Relaxed crystal structures

Th9CN2 (I4/mmm), relaxed in PBE:
{"group": "I4/mmm", "cell": {"a": 3.683, "c": 44.806}, "sites": [["Th", "2a", 0, 0, 0], ["Th", "4e", 0, 0, 0.4422], ["Th", "4e", 0, 0, 0.1129], ["Th", "4e", 0, 0, 0.3312], ["Th", "4e", 0, 0, 0.2225], ["C", "2b", 0, 0, 0.5], ["N", "4e", 0, 0, 0.0572]]}
